Relaxed structures from a DFT study of the etch step (*N)2SiF2 + H2(g) → (*N)SiHF2 + *NH (H2 breaking the Si-N back bond; once the site has reacted with 1 HF; the site also has a dative bond to *NH2) on β-Si3N4(0001) with 6.0 NH2 and 6.0 NH per nm²

They can include metastable forms and reference structures, such as a clean host or a free molecule. Learned potentials proposed many of the starting structures, and made any amorphous part.

A slab (F2H46N68Si45), relaxed in r2SCAN+rVV10 with the first 60 atoms held:
161
Lattice="13.1581 0 0 -6.5791 11.3953 0 0 0 22.5" pbc="T T F"
H 10.907 0.976 6
H 6.859 1.361 6
H 1.971 1.461 6
H 4.328 4.775 6
H 0.28 5.159 6
H 8.55 5.26 6
H -2.251 8.573 6
H 6.859 8.958 6
H 1.971 9.058 6
H 4.546 1.866 6.36
H -0.657 2.727 6.36
H 9.269 3.005 6.359
H -2.033 5.664 6.36
H 5.922 6.525 6.36
H 2.689 6.803 6.359
H 4.546 9.463 6.36
H -0.657 10.323 6.36
H -3.89 10.602 6.359
N 8.772 0 7.197
Si 10.487 0.212 7.197
Si 7.731 1.379 7.197
Si 1.52 2.207 7.197
N -0.203 2.392 7.197
N 4.609 2.426 7.197
N 8.752 2.779 7.197
N 2.193 3.798 7.197
Si 3.908 4.011 7.197
Si 1.152 5.177 7.197
Si 8.099 6.006 7.197
N -1.97 6.225 7.197
N 6.376 6.191 7.197
N 2.173 6.577 7.197
N -4.386 7.597 7.197
Si -2.672 7.809 7.197
Si 7.731 8.975 7.197
Si 1.52 9.804 7.197
N -0.203 9.989 7.197
N 4.609 10.023 7.197
N -4.406 10.375 7.197
N 4.386 0 8.649
N 10.985 1.02 8.649
N 1.97 1.372 8.649
N 6.783 1.406 8.649
Si 5.059 1.591 8.649
Si -1.152 2.42 8.649
Si 9.251 3.586 8.649
N -2.193 3.799 8.649
N 4.406 4.818 8.649
N 0.203 5.205 8.649
N 8.549 5.171 8.649
Si -1.52 5.389 8.649
Si 5.427 6.218 8.649
Si 2.672 7.384 8.649
N 4.386 7.597 8.649
N -2.173 8.617 8.649
N 1.97 8.969 8.649
N 6.782 9.003 8.649
Si 5.059 9.188 8.649
Si -1.152 10.017 8.649
Si -3.908 11.183 8.649
Si 10.493 0.191 10.094
Si 7.745 1.373 10.092
Si 1.515 2.192 10.144
N -0.216 2.399 10.084
N 4.628 2.422 10.093
N 8.766 2.781 10.095
N 2.196 3.787 10.122
Si 3.91 4.002 10.098
Si 1.165 5.172 10.096
Si 8.085 6.015 10.097
N -1.949 6.222 10.094
N 6.361 6.192 10.093
N 2.172 6.587 10.093
N -4.384 7.6 10.119
Si -2.665 7.806 10.105
Si 7.741 8.992 10.101
Si 1.498 9.797 10.102
N -0.224 9.99 10.099
N 4.623 10.008 10.098
N -4.4 10.399 10.11
N 2.201 11.383 10.117
N 6.815 1.373 11.54
Si 5.103 1.604 11.549
Si -1.202 2.425 11.481
Si 9.239 3.611 11.543
N 4.379 4.835 11.536
Si -1.489 5.398 11.548
Si 5.41 6.211 11.549
N 6.787 8.979 11.546
N 10.99 1.002 11.555
N 1.908 1.386 11.626
N -2.2 3.816 11.624
N 0.227 5.163 11.556
N 8.534 5.181 11.55
Si 2.659 7.39 11.558
N -2.182 8.611 11.56
N 1.943 8.964 11.556
Si 5.077 9.176 11.556
Si -1.182 10.02 11.561
Si -3.927 11.224 11.585
N 4.382 0.027 11.658
N 4.377 7.598 11.655
N -0.206 2.432 12.931
N 4.761 2.563 12.919
N 8.751 2.723 12.919
N 6.413 6.189 12.937
N -1.989 6.268 12.925
N 2.16 6.512 12.943
N -0.17 10.013 12.944
N 4.575 10.045 12.947
N -4.466 10.314 12.934
Si 10.457 0.203 13.008
Si 7.726 1.362 13.012
Si 3.926 4.043 13.009
Si 1.178 5.12 13.015
Si 8.108 6.007 13.012
Si -2.685 7.828 13.036
Si 7.709 8.935 13.015
Si 1.522 9.797 13.014
N 2.183 11.387 13.146
N 2.226 3.755 13.181
N 8.77 7.586 13.152
Si 1.632 2.131 13.267
H -0.394 3.305 13.455
H -0.703 1.766 13.57
H 2.916 6.477 13.627
H 6.075 6.86 13.627
H 4.13 9.406 13.608
H -0.516 10.673 13.638
H 4.492 1.939 13.669
H -2.286 5.639 13.664
H 9.104 3.145 13.769
H -4.072 10.661 13.796
F 2.853 1.205 13.936
N 11.106 0.978 14.418
N 0.143 4.987 14.391
N 4.298 4.956 14.431
N 6.72 8.827 14.428
N 2.105 8.983 14.421
N 6.795 1.313 14.465
N 8.621 5.168 14.452
N -2.186 8.497 14.537
H 5.262 5.174 14.628
H -0.459 5.757 14.64
H 1.793 8.037 14.584
H -1.23 8.825 14.569
H 6.049 9.563 14.585
H 6.208 2.096 14.706
F 1.003 2.015 14.841
H 7.979 4.474 14.812
H 10.6 1.704 14.901
H -2.788 9.176 14.979
H 11.635 0.419 15.07
H 0.546 4.53 15.197
H 8.874 5.804 15.197
H 7.283 0.947 15.27
H 3.8 4.658 15.258
H 7.225 8.602 15.274
H 2.086 9.531 15.269
H -4.387 11.357 16.065
H -4.279 10.747 16.48

A slab (F2H46N68Si45), relaxed in r2SCAN+rVV10 with the first 60 atoms held:
161
Lattice="13.1581 0 0 -6.5791 11.3953 0 0 0 22.5" pbc="T T F"
H 10.907 0.976 6
H 6.859 1.361 6
H 1.971 1.461 6
H 4.328 4.775 6
H 0.28 5.159 6
H 8.55 5.26 6
H -2.251 8.573 6
H 6.859 8.958 6
H 1.971 9.058 6
H 4.546 1.866 6.36
H -0.657 2.727 6.36
H 9.269 3.005 6.359
H -2.033 5.664 6.36
H 5.922 6.525 6.36
H 2.689 6.803 6.359
H 4.546 9.463 6.36
H -0.657 10.323 6.36
H -3.89 10.602 6.359
N 8.772 0 7.197
Si 10.487 0.212 7.197
Si 7.731 1.379 7.197
Si 1.52 2.207 7.197
N -0.203 2.392 7.197
N 4.609 2.426 7.197
N 8.752 2.779 7.197
N 2.193 3.798 7.197
Si 3.908 4.011 7.197
Si 1.152 5.177 7.197
Si 8.099 6.006 7.197
N -1.97 6.225 7.197
N 6.376 6.191 7.197
N 2.173 6.577 7.197
N -4.386 7.597 7.197
Si -2.672 7.809 7.197
Si 7.731 8.975 7.197
Si 1.52 9.804 7.197
N -0.203 9.989 7.197
N 4.609 10.023 7.197
N -4.406 10.375 7.197
N 4.386 0 8.649
N 10.985 1.02 8.649
N 1.97 1.372 8.649
N 6.783 1.406 8.649
Si 5.059 1.591 8.649
Si -1.152 2.42 8.649
Si 9.251 3.586 8.649
N -2.193 3.799 8.649
N 4.406 4.818 8.649
N 0.203 5.205 8.649
N 8.549 5.171 8.649
Si -1.52 5.389 8.649
Si 5.427 6.218 8.649
Si 2.672 7.384 8.649
N 4.386 7.597 8.649
N -2.173 8.617 8.649
N 1.97 8.969 8.649
N 6.782 9.003 8.649
Si 5.059 9.188 8.649
Si -1.152 10.017 8.649
Si -3.908 11.183 8.649
Si 10.494 0.19 10.094
Si 7.744 1.373 10.093
Si 1.515 2.191 10.144
N -0.217 2.4 10.084
N 4.627 2.421 10.094
N 8.764 2.781 10.094
N 2.195 3.787 10.123
Si 3.91 4.001 10.098
Si 1.165 5.172 10.096
Si 8.085 6.015 10.097
N -1.95 6.219 10.095
N 6.361 6.192 10.092
N 2.172 6.587 10.093
N -4.384 7.601 10.125
Si -2.664 7.804 10.104
Si 7.742 8.995 10.103
Si 1.499 9.797 10.102
N -0.224 9.99 10.099
N 4.623 10.008 10.098
N -4.401 10.401 10.107
N 2.201 11.383 10.119
N 6.815 1.375 11.542
Si -1.202 2.422 11.483
Si 9.238 3.609 11.541
N 4.382 4.831 11.536
Si 5.41 6.21 11.548
N 6.79 8.984 11.55
N 10.991 0.998 11.558
N 1.904 1.383 11.625
Si 5.1 1.601 11.551
N -2.201 3.813 11.629
N 0.226 5.165 11.557
N 8.533 5.18 11.55
Si -1.49 5.397 11.551
Si 2.659 7.389 11.558
N -2.175 8.608 11.558
N 1.944 8.964 11.556
Si 5.079 9.173 11.555
Si -1.18 10.022 11.56
Si -3.932 11.222 11.587
N 4.38 0.024 11.657
N 4.377 7.597 11.652
N -0.207 2.426 12.934
N 4.754 2.556 12.922
N 8.749 2.719 12.916
N 6.413 6.196 12.934
N -2.001 6.263 12.931
N 2.161 6.51 12.942
N -0.17 10.004 12.942
N 4.573 10.039 12.946
N -4.456 10.307 12.933
Si 10.457 0.196 13.011
Si 7.723 1.356 13.014
Si 3.926 4.039 13.008
Si 1.18 5.116 13.012
Si 8.105 6.002 13.012
Si -2.683 7.835 13.026
Si 7.714 8.935 13.019
Si 1.521 9.793 13.016
N 2.226 3.753 13.177
N 8.775 7.578 13.18
N 2.183 11.384 13.152
Si 1.633 2.126 13.272
H -0.388 3.303 13.455
H -0.707 1.767 13.574
H -2.357 5.625 13.637
H 2.919 6.472 13.625
H 6.075 6.868 13.624
H 4.133 9.4 13.608
H 4.466 1.928 13.664
H -3.86 10.462 13.737
H -0.534 10.638 13.65
H 9.2 3.06 13.754
F 2.839 1.198 13.94
N 11.107 0.961 14.425
N 0.14 4.978 14.382
N 4.3 4.955 14.429
N 8.618 5.15 14.446
N -2.243 8.694 14.449
N 6.71 8.819 14.425
N 2.103 8.979 14.422
N 6.796 1.311 14.467
H 5.266 5.166 14.624
H -0.489 5.732 14.609
H 1.798 8.031 14.587
H -1.27 8.872 14.643
H 6.049 9.567 14.57
H 6.19 2.079 14.705
H 8.03 4.374 14.723
H 10.594 1.656 14.945
F 1.002 2.046 14.851
H 11.682 0.412 15.047
H 0.534 4.528 15.196
H 8.727 5.776 15.234
H 7.267 0.932 15.274
H 3.806 4.649 15.256
H -2.769 8.491 15.285
H 7.229 8.635 15.273
H 2.101 9.527 15.27
H 1.891 0.005 16.082
H -4.598 10.86 16.587

A slab (F2H46N68Si45), relaxed in r2SCAN+rVV10 with the first 60 atoms held:
161
Lattice="13.1581 0 0 -6.5791 11.3953 0 0 0 22.5" pbc="T T F"
H 10.907 0.976 6
H 6.859 1.361 6
H 1.971 1.461 6
H 4.328 4.775 6
H 0.28 5.159 6
H 8.55 5.26 6
H -2.251 8.573 6
H 6.859 8.958 6
H 1.971 9.058 6
H 4.546 1.866 6.36
H -0.657 2.727 6.36
H 9.269 3.005 6.359
H -2.033 5.664 6.36
H 5.922 6.525 6.36
H 2.689 6.803 6.359
H 4.546 9.463 6.36
H -0.657 10.323 6.36
H -3.89 10.602 6.359
N 8.772 0 7.197
Si 10.487 0.212 7.197
Si 7.731 1.379 7.197
Si 1.52 2.207 7.197
N -0.203 2.392 7.197
N 4.609 2.426 7.197
N 8.752 2.779 7.197
N 2.193 3.798 7.197
Si 3.908 4.011 7.197
Si 1.152 5.177 7.197
Si 8.099 6.006 7.197
N -1.97 6.225 7.197
N 6.376 6.191 7.197
N 2.173 6.577 7.197
N -4.386 7.597 7.197
Si -2.672 7.809 7.197
Si 7.731 8.975 7.197
Si 1.52 9.804 7.197
N -0.203 9.989 7.197
N 4.609 10.023 7.197
N -4.406 10.375 7.197
N 4.386 0 8.649
N 10.985 1.02 8.649
N 1.97 1.372 8.649
N 6.783 1.406 8.649
Si 5.059 1.591 8.649
Si -1.152 2.42 8.649
Si 9.251 3.586 8.649
N -2.193 3.799 8.649
N 4.406 4.818 8.649
N 0.203 5.205 8.649
N 8.549 5.171 8.649
Si -1.52 5.389 8.649
Si 5.427 6.218 8.649
Si 2.672 7.384 8.649
N 4.386 7.597 8.649
N -2.173 8.617 8.649
N 1.97 8.969 8.649
N 6.782 9.003 8.649
Si 5.059 9.188 8.649
Si -1.152 10.017 8.649
Si -3.908 11.183 8.649
Si 10.505 0.194 10.105
Si 7.748 1.377 10.094
Si 1.514 2.19 10.139
N -0.219 2.405 10.1
N 4.624 2.423 10.088
N 8.76 2.786 10.091
N 2.189 3.785 10.131
Si 3.907 4.002 10.101
Si 1.159 5.177 10.099
Si 8.074 6.012 10.098
N -1.958 6.227 10.083
N 6.348 6.179 10.101
N 2.173 6.586 10.091
N 8.768 7.595 10.115
Si -2.671 7.808 10.101
Si 7.739 8.985 10.099
Si 1.507 9.799 10.104
N -0.215 9.99 10.094
N 4.627 10.009 10.099
N -4.387 10.38 10.1
N 2.209 11.388 10.131
N 6.819 1.399 11.545
Si 5.104 1.603 11.54
Si -1.222 2.457 11.495
Si 9.215 3.62 11.542
Si -1.51 5.417 11.542
N 4.401 0.024 11.63
N 11.014 1.006 11.575
N 1.905 1.343 11.611
N 10.929 3.836 11.607
N 4.356 4.81 11.56
N 0.208 5.188 11.551
N 8.506 5.181 11.552
Si 5.397 6.188 11.566
Si 2.667 7.388 11.554
N 4.383 7.591 11.649
N -2.179 8.611 11.551
N 1.951 8.964 11.558
N 6.799 8.994 11.55
Si 5.086 9.169 11.554
Si -1.169 10.012 11.555
Si -3.895 11.187 11.565
N 4.681 2.513 12.91
N 8.746 2.729 12.923
N -2.011 6.274 12.922
N 2.183 6.489 12.927
N -0.155 10.02 12.933
N 4.576 10.038 12.934
N -4.337 10.272 12.934
Si 10.477 0.197 13.026
Si 7.728 1.361 13.015
N -0.272 2.606 12.989
Si 3.84 3.991 13.017
Si 1.162 5.128 13.007
Si 8.098 6.009 13.019
N 6.399 6.189 12.955
Si -2.697 7.84 13.034
Si 7.733 8.96 13.016
Si 1.536 9.799 13.019
N 8.759 7.588 13.143
Si 1.514 2.012 13.191
N 2.122 3.7 13.189
N 2.197 11.394 13.175
H -0.407 3.55 13.383
H 4.389 1.877 13.641
H -2.383 5.643 13.629
H 2.932 6.45 13.618
H 6.056 6.86 13.641
H 4.18 9.404 13.627
H -0.512 10.662 13.637
H -0.844 2.055 13.654
H 9.368 2.911 13.7
H -4.249 10.808 13.788
F 0.666 0.771 14.008
F 2.723 1.524 14.255
N 6.764 1.307 14.447
N 4.242 4.901 14.434
N 0.125 5.095 14.392
N 8.669 5.186 14.435
N 6.754 8.912 14.434
N 2.102 8.965 14.419
N 11.032 1.008 14.46
N -2.171 8.496 14.535
H 5.219 5.104 14.59
H -0.503 5.869 14.552
H 1.796 8.014 14.564
H -1.184 8.719 14.558
H 6.136 9.694 14.591
H 6.155 2.085 14.654
H 8.19 4.341 14.71
H 11.875 0.646 14.888
H -2.684 9.3 14.871
H 10.34 1.221 15.163
H 0.554 4.765 15.245
H 8.797 5.8 15.228
H 7.229 0.964 15.274
H 3.794 4.571 15.277
H 7.269 8.682 15.273
H 2.089 9.496 15.278
H 1.264 2.312 16.283
H 0.785 2.67 16.726

A slab (F2H46N68Si45), relaxed in r2SCAN+rVV10 with the first 60 atoms held:
161
Lattice="13.1581 0 0 -6.5791 11.3953 0 0 0 22.5" pbc="T T F"
H 10.907 0.976 6
H 6.859 1.361 6
H 1.971 1.461 6
H 4.328 4.775 6
H 0.28 5.159 6
H 8.55 5.26 6
H -2.251 8.573 6
H 6.859 8.958 6
H 1.971 9.058 6
H 4.546 1.866 6.36
H -0.657 2.727 6.36
H 9.269 3.005 6.359
H -2.033 5.664 6.36
H 5.922 6.525 6.36
H 2.689 6.803 6.359
H 4.546 9.463 6.36
H -0.657 10.323 6.36
H -3.89 10.602 6.359
N 8.772 0 7.197
Si 10.487 0.212 7.197
Si 7.731 1.379 7.197
Si 1.52 2.207 7.197
N -0.203 2.392 7.197
N 4.609 2.426 7.197
N 8.752 2.779 7.197
N 2.193 3.798 7.197
Si 3.908 4.011 7.197
Si 1.152 5.177 7.197
Si 8.099 6.006 7.197
N -1.97 6.225 7.197
N 6.376 6.191 7.197
N 2.173 6.577 7.197
N -4.386 7.597 7.197
Si -2.672 7.809 7.197
Si 7.731 8.975 7.197
Si 1.52 9.804 7.197
N -0.203 9.989 7.197
N 4.609 10.023 7.197
N -4.406 10.375 7.197
N 4.386 0 8.649
N 10.985 1.02 8.649
N 1.97 1.372 8.649
N 6.783 1.406 8.649
Si 5.059 1.591 8.649
Si -1.152 2.42 8.649
Si 9.251 3.586 8.649
N -2.193 3.799 8.649
N 4.406 4.818 8.649
N 0.203 5.205 8.649
N 8.549 5.171 8.649
Si -1.52 5.389 8.649
Si 5.427 6.218 8.649
Si 2.672 7.384 8.649
N 4.386 7.597 8.649
N -2.173 8.617 8.649
N 1.97 8.969 8.649
N 6.782 9.003 8.649
Si 5.059 9.188 8.649
Si -1.152 10.017 8.649
Si -3.908 11.183 8.649
Si 10.493 0.191 10.094
Si 7.745 1.373 10.092
Si 1.515 2.192 10.144
N -0.216 2.399 10.084
N 4.628 2.422 10.093
N 8.766 2.781 10.095
N 2.196 3.787 10.122
Si 3.91 4.002 10.098
Si 1.165 5.172 10.096
Si 8.085 6.015 10.097
N -1.949 6.222 10.094
N 6.361 6.192 10.093
N 2.172 6.587 10.093
N -4.384 7.6 10.119
Si -2.665 7.807 10.105
Si 7.741 8.992 10.101
Si 1.498 9.797 10.102
N -0.225 9.99 10.099
N 4.623 10.008 10.098
N -4.4 10.399 10.111
N 2.201 11.383 10.117
N 6.815 1.373 11.54
Si 5.103 1.604 11.549
Si -1.202 2.425 11.481
Si 9.238 3.611 11.543
N 4.379 4.834 11.536
Si -1.489 5.398 11.548
Si 5.411 6.211 11.55
N 6.787 8.979 11.546
N 10.99 1.002 11.555
N 1.907 1.386 11.626
N -2.2 3.816 11.624
N 0.227 5.163 11.556
N 8.534 5.182 11.55
Si 2.659 7.39 11.558
N -2.182 8.611 11.559
N 1.943 8.964 11.556
Si 5.077 9.176 11.556
Si -1.182 10.02 11.561
Si -3.928 11.224 11.585
N 4.382 0.027 11.658
N 4.377 7.598 11.656
N -0.207 2.431 12.932
N 4.76 2.563 12.919
N 8.751 2.723 12.919
N 6.412 6.188 12.937
N -1.989 6.268 12.925
N 2.159 6.512 12.943
N -0.17 10.013 12.944
N 4.575 10.045 12.948
N -4.466 10.314 12.935
Si 10.457 0.203 13.008
Si 7.726 1.362 13.012
Si 3.926 4.043 13.009
Si 1.178 5.12 13.015
Si 8.108 6.007 13.012
Si -2.685 7.828 13.036
Si 7.709 8.935 13.015
Si 1.522 9.797 13.014
N 2.183 11.387 13.146
N 2.225 3.755 13.18
N 8.77 7.586 13.152
Si 1.631 2.131 13.266
H -0.394 3.305 13.455
H -0.704 1.766 13.571
H 2.915 6.478 13.628
H 6.074 6.858 13.628
H 4.132 9.407 13.609
H -0.515 10.672 13.638
H 4.489 1.938 13.669
H -2.286 5.639 13.664
H 9.104 3.144 13.769
H -4.074 10.663 13.797
F 2.851 1.205 13.936
N 11.106 0.979 14.417
N 0.143 4.986 14.391
N 4.297 4.955 14.431
N 6.722 8.827 14.429
N 2.105 8.983 14.421
N 6.795 1.313 14.465
N 8.622 5.169 14.452
N -2.187 8.497 14.538
H 5.262 5.17 14.631
H -0.459 5.755 14.642
H 1.792 8.038 14.585
H -1.231 8.824 14.57
H 6.054 9.564 14.592
H 6.207 2.095 14.706
F 1.003 2.02 14.842
H 7.981 4.475 14.814
H 10.601 1.707 14.899
H -2.789 9.178 14.978
H 11.631 0.42 15.072
H 0.546 4.527 15.196
H 8.877 5.806 15.197
H 7.284 0.949 15.27
H 3.797 4.657 15.257
H 7.226 8.592 15.273
H 2.086 9.533 15.269
H -4.399 11.386 16.083
H -4.264 10.796 16.518

A slab (F2H46N68Si45), relaxed in r2SCAN+rVV10 with the first 60 atoms held:
161
Lattice="13.1581 0 0 -6.5791 11.3953 0 0 0 22.5" pbc="T T F"
H 10.907 0.976 6
H 6.859 1.361 6
H 1.971 1.461 6
H 4.328 4.775 6
H 0.28 5.159 6
H 8.55 5.26 6
H -2.251 8.573 6
H 6.859 8.958 6
H 1.971 9.058 6
H 4.546 1.866 6.36
H -0.657 2.727 6.36
H 9.269 3.005 6.359
H -2.033 5.664 6.36
H 5.922 6.525 6.36
H 2.689 6.803 6.359
H 4.546 9.463 6.36
H -0.657 10.323 6.36
H -3.89 10.602 6.359
N 8.772 0 7.197
Si 10.487 0.212 7.197
Si 7.731 1.379 7.197
Si 1.52 2.207 7.197
N -0.203 2.392 7.197
N 4.609 2.426 7.197
N 8.752 2.779 7.197
N 2.193 3.798 7.197
Si 3.908 4.011 7.197
Si 1.152 5.177 7.197
Si 8.099 6.006 7.197
N -1.97 6.225 7.197
N 6.376 6.191 7.197
N 2.173 6.577 7.197
N -4.386 7.597 7.197
Si -2.672 7.809 7.197
Si 7.731 8.975 7.197
Si 1.52 9.804 7.197
N -0.203 9.989 7.197
N 4.609 10.023 7.197
N -4.406 10.375 7.197
N 4.386 0 8.649
N 10.985 1.02 8.649
N 1.97 1.372 8.649
N 6.783 1.406 8.649
Si 5.059 1.591 8.649
Si -1.152 2.42 8.649
Si 9.251 3.586 8.649
N -2.193 3.799 8.649
N 4.406 4.818 8.649
N 0.203 5.205 8.649
N 8.549 5.171 8.649
Si -1.52 5.389 8.649
Si 5.427 6.218 8.649
Si 2.672 7.384 8.649
N 4.386 7.597 8.649
N -2.173 8.617 8.649
N 1.97 8.969 8.649
N 6.782 9.003 8.649
Si 5.059 9.188 8.649
Si -1.152 10.017 8.649
Si -3.908 11.183 8.649
N 8.769 0.003 10.127
Si 10.488 0.201 10.099
Si 7.736 1.394 10.103
Si 1.503 2.215 10.087
N -0.223 2.402 10.096
N 4.631 2.422 10.096
N 8.763 2.795 10.099
Si 3.915 4.001 10.113
Si 1.158 5.189 10.121
Si 8.085 6.002 10.101
N -1.941 6.211 10.102
N 6.359 6.181 10.092
N 2.178 6.592 10.092
N 8.775 7.588 10.13
Si -2.661 7.793 10.103
Si 7.744 8.98 10.099
Si 1.507 9.807 10.099
N -0.216 9.987 10.093
N 4.619 10.015 10.092
N -4.382 10.367 10.088
N 2.196 3.801 10.164
N 1.999 1.329 11.44
Si -1.17 2.409 11.548
Si 2.679 7.408 11.542
Si 5.087 9.192 11.55
Si -3.891 11.174 11.546
N 10.976 1.003 11.559
N 6.793 1.424 11.559
Si 5.07 1.586 11.554
Si 9.252 3.607 11.559
N 4.395 4.809 11.577
N 0.241 5.196 11.6
N 8.539 5.178 11.555
Si -1.483 5.387 11.569
Si 5.416 6.216 11.552
N 4.395 7.609 11.632
N -2.171 8.606 11.553
N 1.961 8.979 11.551
N 6.805 9.03 11.556
Si -1.153 9.999 11.557
N -2.184 3.802 11.664
N -2.174 11.387 11.665
H 2.201 1.958 12.208
N 4.528 2.466 12.922
N 8.751 2.726 12.939
N -2.046 6.26 12.923
N 6.444 6.256 12.909
N 2.21 6.523 12.91
N -0.151 9.992 12.94
N 4.576 10.057 12.936
Si 10.461 0.216 13.02
Si 7.719 1.364 13.019
N -0.199 2.354 12.977
Si 8.129 6.033 13.008
Si -2.683 7.843 13.021
Si 7.724 8.987 13.03
Si 1.541 9.792 13.023
N -4.425 10.366 12.957
H 0.197 1.424 13.086
Si 3.955 4.077 13.086
Si 1.147 5.206 13.108
N -4.384 7.624 13.183
N 2.179 11.391 13.178
N 2.246 3.895 13.498
H 9.481 2.729 13.647
H -2.451 5.632 13.616
H 2.924 6.557 13.634
H 6.094 6.917 13.6
H 4.185 9.418 13.628
H -0.521 10.629 13.641
H 4.431 1.853 13.723
H -3.715 10.373 13.686
H -0.812 2.546 13.762
H 1.944 1.276 14.214
N 6.727 1.325 14.438
N 4.543 4.949 14.442
N 8.669 5.195 14.422
H -0.564 6.098 14.394
N -2.227 8.72 14.436
N 6.722 8.889 14.435
N 2.104 8.965 14.429
N 10.873 1.054 14.492
H 5.527 5.155 14.504
N 0.218 5.469 14.517
Si 1.935 2.678 14.636
H 8.33 4.255 14.565
H 1.758 8.033 14.611
H -1.242 8.866 14.603
H 6.068 9.639 14.6
H 6.201 2.153 14.68
H 11.81 0.991 14.864
H -0.027 4.712 15.133
H 10.218 0.848 15.234
H 7.184 0.952 15.258
H 4.146 4.68 15.33
H 8.622 5.735 15.275
H -2.695 8.416 15.279
H 7.223 8.654 15.281
H 2.106 9.52 15.273
F 0.662 2.881 15.586
F 3.134 2.705 15.714

A slab (F2H46N68Si45), relaxed in r2SCAN+rVV10 with the first 60 atoms held:
161
Lattice="13.1581 0 0 -6.5791 11.3953 0 0 0 22.5" pbc="T T F"
H 10.907 0.976 6
H 6.859 1.361 6
H 1.971 1.461 6
H 4.328 4.775 6
H 0.28 5.159 6
H 8.55 5.26 6
H -2.251 8.573 6
H 6.859 8.958 6
H 1.971 9.058 6
H 4.546 1.866 6.36
H -0.657 2.727 6.36
H 9.269 3.005 6.359
H -2.033 5.664 6.36
H 5.922 6.525 6.36
H 2.689 6.803 6.359
H 4.546 9.463 6.36
H -0.657 10.323 6.36
H -3.89 10.602 6.359
N 8.772 0 7.197
Si 10.487 0.212 7.197
Si 7.731 1.379 7.197
Si 1.52 2.207 7.197
N -0.203 2.392 7.197
N 4.609 2.426 7.197
N 8.752 2.779 7.197
N 2.193 3.798 7.197
Si 3.908 4.011 7.197
Si 1.152 5.177 7.197
Si 8.099 6.006 7.197
N -1.97 6.225 7.197
N 6.376 6.191 7.197
N 2.173 6.577 7.197
N -4.386 7.597 7.197
Si -2.672 7.809 7.197
Si 7.731 8.975 7.197
Si 1.52 9.804 7.197
N -0.203 9.989 7.197
N 4.609 10.023 7.197
N -4.406 10.375 7.197
N 4.386 0 8.649
N 10.985 1.02 8.649
N 1.97 1.372 8.649
N 6.783 1.406 8.649
Si 5.059 1.591 8.649
Si -1.152 2.42 8.649
Si 9.251 3.586 8.649
N -2.193 3.799 8.649
N 4.406 4.818 8.649
N 0.203 5.205 8.649
N 8.549 5.171 8.649
Si -1.52 5.389 8.649
Si 5.427 6.218 8.649
Si 2.672 7.384 8.649
N 4.386 7.597 8.649
N -2.173 8.617 8.649
N 1.97 8.969 8.649
N 6.782 9.003 8.649
Si 5.059 9.188 8.649
Si -1.152 10.017 8.649
Si -3.908 11.183 8.649
N 8.769 0.002 10.124
Si 10.489 0.198 10.097
Si 7.738 1.393 10.1
Si 1.5 2.213 10.095
N -0.224 2.401 10.092
N 4.632 2.422 10.091
N 8.76 2.796 10.097
Si 3.918 3.999 10.116
Si 1.159 5.191 10.119
Si 8.085 6.004 10.1
N -1.941 6.213 10.101
N 6.358 6.182 10.093
N 2.179 6.594 10.096
N -4.383 7.59 10.13
Si -2.661 7.795 10.104
Si 7.744 8.983 10.101
Si 1.507 9.808 10.098
N -0.216 9.984 10.093
N 4.62 10.013 10.093
N -4.382 10.371 10.092
N 2.195 3.803 10.176
N 10.977 1.002 11.549
N 2.002 1.335 11.455
Si 5.074 1.577 11.542
Si -1.176 2.407 11.546
Si 2.681 7.416 11.542
N 6.795 1.422 11.554
Si 9.247 3.607 11.557
N -2.19 3.803 11.65
N 4.401 4.805 11.585
N 0.237 5.21 11.602
N 8.538 5.181 11.555
Si -1.495 5.384 11.565
Si 5.417 6.217 11.554
N 4.397 7.611 11.636
N -2.161 8.597 11.558
N 1.96 8.981 11.551
N 6.809 9.034 11.56
Si 5.09 9.197 11.555
Si -1.149 9.995 11.559
Si -3.892 11.178 11.553
N -2.173 11.38 11.657
H 2.175 1.957 12.238
N -0.205 2.425 12.934
N 4.523 2.445 12.903
N 8.751 2.729 12.938
N -2.049 6.242 12.937
N 6.445 6.261 12.909
N 2.218 6.533 12.924
N -0.147 9.998 12.942
N 4.575 10.064 12.936
Si 10.469 0.231 13.017
Si 7.718 1.367 13.017
Si 8.128 6.038 13.006
Si -2.676 7.837 13.027
Si 7.73 8.994 13.035
Si 1.547 9.805 13.019
N -4.423 10.379 12.972
Si 3.981 4.049 13.09
Si 1.161 5.201 13.078
N 8.765 0.004 13.177
H 0.338 1.609 13.171
N -4.378 7.627 13.184
H 4.251 1.818 13.65
H 9.501 2.689 13.626
N 2.278 3.925 13.551
H -2.535 5.614 13.581
H 2.981 6.516 13.597
H 6.091 6.914 13.606
H 4.186 9.429 13.632
H -0.501 10.662 13.628
H -0.578 2.913 13.733
H -3.707 10.38 13.695
H -0.707 5.796 14.337
N 6.714 1.306 14.423
N 8.675 5.197 14.414
N -2.218 8.72 14.436
N 6.724 8.892 14.438
N 2.119 8.978 14.425
N 10.86 1.101 14.466
H 8.372 4.242 14.543
N 4.606 4.883 14.453
H 5.589 5.083 14.526
N 0.139 5.251 14.471
H 6.09 2.079 14.606
H 1.798 8.033 14.573
H -1.236 8.897 14.585
H 6.082 9.655 14.598
H 11.822 1.238 14.733
Si 1.949 3.188 15.043
H 10.323 0.787 15.263
H 7.19 1.024 15.268
F 3.044 2.045 15.312
H 0.674 2.538 15.335
H 4.143 4.822 15.346
H 0.599 5.546 15.323
H 8.631 5.723 15.275
H -2.673 8.42 15.286
H 7.232 8.669 15.283
H 2.072 9.518 15.278
F 2.212 4.2 16.264
